Relaxed structures: Au(001) on Ta2C(01−11) (anti-CdI2 structure)

The metal film is strained to fit the substrate, and the learned potential PET-MAD placed it. DFT then relaxed the substrate's upper half and the film's two nearest planes, with the rest of the film rigid.

The substrate's slab alone (16 C and 32 Ta atoms), relaxed in r2SCAN+rVV10:
48
Lattice="1.5514 5.6171 0 -10.8599 5.6171 0 0 0 26.8167" pbc="T T F"
C -3.103 2.546 5.5
C 0 2.546 5.5
C -7.757 8.163 5.5
C -4.654 8.163 5.5
Ta -1.551 1.054 5.564
Ta -9.308 6.671 5.564
Ta -6.205 6.671 5.564
Ta -3.102 6.671 5.564
Ta -7.757 4.025 5.847
Ta -4.654 4.025 5.847
Ta -1.551 4.025 5.847
Ta -9.308 9.642 5.847
Ta -3.103 2.325 7.819
Ta 0 2.325 7.819
Ta -7.757 7.942 7.819
Ta -4.654 7.942 7.819
C -4.654 3.856 7.987
C -1.551 3.856 7.987
C -9.309 9.473 7.987
C -6.206 9.473 7.987
Ta -9.309 5.385 8.175
Ta -6.206 5.385 8.175
Ta -3.103 5.385 8.175
Ta 0 5.385 8.175
Ta -4.654 3.613 10.16
Ta -1.551 3.613 10.16
Ta -9.309 9.23 10.16
Ta -6.206 9.23 10.16
C -9.309 5.142 10.347
C -6.206 5.142 10.347
C -3.103 5.142 10.347
C 0 5.142 10.347
Ta 0 1.056 10.515
Ta -7.757 6.674 10.515
Ta -4.654 6.674 10.515
Ta -1.551 6.674 10.515
Ta -9.308 4.973 12.488
Ta -6.205 4.973 12.488
Ta -3.103 4.973 12.488
Ta 0 4.973 12.488
C 0 0.836 12.835
Ta -1.551 2.327 12.77
C -7.757 6.453 12.835
C -4.654 6.453 12.835
C -1.551 6.453 12.835
Ta -9.309 7.945 12.77
Ta -6.206 7.945 12.77
Ta -3.103 7.945 12.77

The strained film alone (32 Au atoms), relaxed in r2SCAN+rVV10:
32
Lattice="1.5514 5.6171 0 -10.8599 5.6171 0 0 0 26.8167" pbc="T T F"
Au -0.158 1.595 15.255
Au -3.067 2.297 15.255
Au 0.617 4.404 15.255
Au -2.292 5.106 15.255
Au -5.2 5.808 15.255
Au -8.109 6.51 15.255
Au -4.425 8.617 15.255
Au -7.334 9.319 15.255
Au -1.222 3.352 17.223
Au -4.131 4.054 17.223
Au -7.04 4.756 17.223
Au -9.949 5.458 17.223
Au -0.447 6.16 17.223
Au -3.355 6.862 17.223
Au -6.264 7.564 17.223
Au -9.173 8.267 17.223
Au -0.15 1.6 19.208
Au -3.059 2.303 19.208
Au 0.626 4.409 19.208
Au -2.283 5.111 19.208
Au -5.192 5.813 19.208
Au -8.101 6.515 19.208
Au -4.416 8.622 19.208
Au -7.325 9.324 19.208
Au -1.216 3.356 21.258
Au -4.125 4.058 21.258
Au -7.034 4.76 21.258
Au -9.943 5.462 21.258
Au -0.441 6.164 21.258
Au -3.35 6.866 21.258
Au -6.258 7.568 21.258
Au -9.167 8.271 21.258
